Relaxed surfaces of Ti4HfN4 (I4/m)

Miller indices refer to the conventional cell with roughly a = 6.7 Å, c = 4.3 Å. A slab's termination, or an adsorbate's site, needn't be the most stable one. Unless it was free, the lattice is the bulk crystal's, which may come from another functional.

A (001) slab (5 Hf, 20 N and 20 Ti atoms), relaxed in r2SCAN:
45
Lattice="6.8338 0 0 0 6.8338 0 0 0 23.4413" pbc="T T F"
N 4.742 0.732 7.397
N 0.732 2.092 7.397
N 6.102 4.742 7.397
N 2.092 6.102 7.397
Hf 0 0 7.502
Ti 2.659 1.23 7.606
Ti 5.604 2.659 7.606
Ti 1.23 4.175 7.606
Ti 4.175 5.604 7.606
Ti 4.71 0.716 9.612
N 2.723 1.328 9.624
Ti 0.716 2.124 9.612
N 5.506 2.723 9.624
Hf 3.417 3.417 9.63
N 1.328 4.111 9.624
Ti 6.118 4.71 9.612
N 4.111 5.506 9.624
Ti 2.124 6.118 9.612
Hf 0 0 11.721
N 4.746 0.711 11.721
Ti 2.675 1.25 11.721
N 0.711 2.088 11.721
Ti 5.584 2.675 11.721
Ti 1.25 4.158 11.721
N 6.123 4.746 11.721
Ti 4.158 5.584 11.721
N 2.088 6.123 11.721
Ti 4.71 0.716 13.829
N 2.723 1.328 13.818
Ti 0.716 2.124 13.829
N 5.506 2.723 13.818
Hf 3.417 3.417 13.811
N 1.328 4.111 13.818
Ti 6.118 4.71 13.829
N 4.111 5.506 13.818
Ti 2.124 6.118 13.829
Ti 2.659 1.23 15.835
Ti 5.604 2.659 15.835
Ti 1.23 4.175 15.835
Ti 4.175 5.604 15.835
Hf 0 0 15.939
N 4.742 0.732 16.044
N 0.732 2.092 16.044
N 6.102 4.742 16.044
N 2.092 6.102 16.044

A (310) slab (5 Hf, 20 N and 20 Ti atoms), relaxed in r2SCAN:
45
Lattice="4.2207 0 0 2.1103 10.8052 0 0 0 23.8697" pbc="T T F"
N 4.221 4.352 7.549
N 4.221 8.599 7.524
N 2.11 10.76 7.514
Hf 4.221 2.139 7.572
N 2.11 6.491 7.627
Ti 2.11 4.513 7.734
Ti 2.11 8.586 7.669
Ti 4.221 10.587 7.748
Ti 4.221 6.522 7.796
N 4.221 2.154 9.69
N 2.11 4.329 9.733
Ti 4.221 4.301 9.672
N 2.11 0.023 9.751
Ti 4.221 0.075 9.756
Ti 2.11 2.171 9.84
N 4.221 6.426 9.817
Hf 4.221 8.614 9.814
Ti 2.11 6.394 9.861
Ti 4.221 10.795 11.777
N 2.11 2.119 11.901
Ti 4.221 2.063 11.906
Hf 2.11 4.322 11.935
N 2.11 10.8 11.867
N 2.11 6.525 11.968
Ti 4.221 6.581 11.964
N 4.221 8.649 12.003
Ti 2.11 8.654 12.093
Ti 2.11 2.25 14.009
Ti 2.11 6.473 14.03
Hf 4.221 0.031 14.056
N 4.221 2.219 14.053
N 2.11 4.315 14.137
N 2.11 8.621 14.118
Ti 4.221 8.57 14.114
Ti 4.221 4.343 14.197
N 4.221 6.491 14.18
Ti 4.221 2.122 16.074
Ti 2.11 4.131 16.136
Ti 2.11 8.863 16.121
Ti 2.11 0.058 16.2
N 2.11 2.153 16.242
N 4.221 0.046 16.345
N 4.221 4.292 16.32
Hf 4.221 6.505 16.298
N 4.221 8.69 16.356
